Relaxed crystal structures

SrAl2SiO3N2 (P212121), relaxed in r2SCAN:
{"group": "P2_12_12_1", "cell": {"a": 4.934, "b": 8.066, "c": 11.311}, "sites": [["Sr", "4a", 0.0155, 0.0429, 0.164], ["Al", "4a", 0.0032, 0.1632, 0.8382], ["Al", "4a", 0.0143, 0.4715, 0.0427], ["Si", "4a", 0.0031, 0.2979, 0.5747], ["O", "4a", 0.0452, 0.3466, 0.9169], ["O", "4a", 0.1276, 0.2084, 0.6955], ["O", "4a", 0.1517, 0.3689, 0.1679], ["N", "4a", 0.169, 0.9804, 0.9044], ["N", "4a", 0.21, 0.6565, 0.9922]]}

Sr2SiTe2Se2 (P21/m), relaxed in r2SCAN:
{"group": "P2_1/m", "cell": {"a": 7.327, "b": 7.074, "c": 8.762, "beta": 107.37}, "sites": [["Sr", "2e", 0.2196, 0.25, 0.0528], ["Sr", "2e", 0.2258, 0.25, 0.5572], ["Si", "2e", 0.7794, 0.25, 0.6947], ["Te", "2e", 0.5998, 0.25, 0.8972], ["Te", "2e", 0.6022, 0.25, 0.4037], ["Se", "4f", 0.0139, 0.5011, 0.252]]}

LiSr4Si4N8F (P4nc), relaxed in r2SCAN:
{"group": "P4nc", "cell": {"a": 9.319, "c": 5.5}, "sites": [["Li", "2a", 0, 0, -0.0009], ["Sr", "8c", 0.0561, 0.2667, 0.4102], ["Si", "8c", 0.1196, 0.7702, 0.9077], ["N", "8c", 0.0644, 0.2085, 0.9142], ["N", "8c", 0.1729, 0.675, 0.6568], ["F", "2a", 0, 0, 0.371]]}

Li2SrSiO4 (P3121), relaxed in r2SCAN:
{"group": "P3_121", "cell": {"a": 5.014, "c": 12.435}, "sites": [["Li", "6c", 0.0724, 0.4093, 0.4208], ["Sr", "3a", 0.4178, 0, "1/3"], ["Si", "3b", 0.2778, 0, "5/6"], ["O", "6c", 0.0352, 0.4856, 0.0602], ["O", "6c", 0.0679, 0.7612, 0.4963]]}

SrSiTeO6 (P312), relaxed in r2SCAN:
{"group": "P312", "cell": {"a": 4.952, "c": 5.44}, "sites": [["Sr", "1a", 0, 0, 0], ["Si", "1d", "1/3", "2/3", 0.5], ["Te", "1f", "2/3", "1/3", 0.5], ["O", "6l", 0.0187, 0.3912, 0.6915]]}

SrAl2SiO3N2 (P212121), relaxed in r2SCAN:
{"group": "P2_12_12_1", "cell": {"a": 4.806, "b": 7.831, "c": 12.075}, "sites": [["Sr", "4a", -0.021, 0.0359, 0.1709], ["Al", "4a", -0.0022, 0.1663, 0.8349], ["Al", "4a", 0.0109, 0.4681, 0.0388], ["Si", "4a", 0.0199, 0.2877, 0.5799], ["O", "4a", 0.0359, 0.3363, 0.9254], ["N", "4a", 0.1331, 0.2121, 0.7005], ["O", "4a", 0.1407, 0.3766, 0.1594], ["O", "4a", 0.1597, 0.9819, 0.9104], ["N", "4a", 0.2087, 0.6568, 0.9914]]}
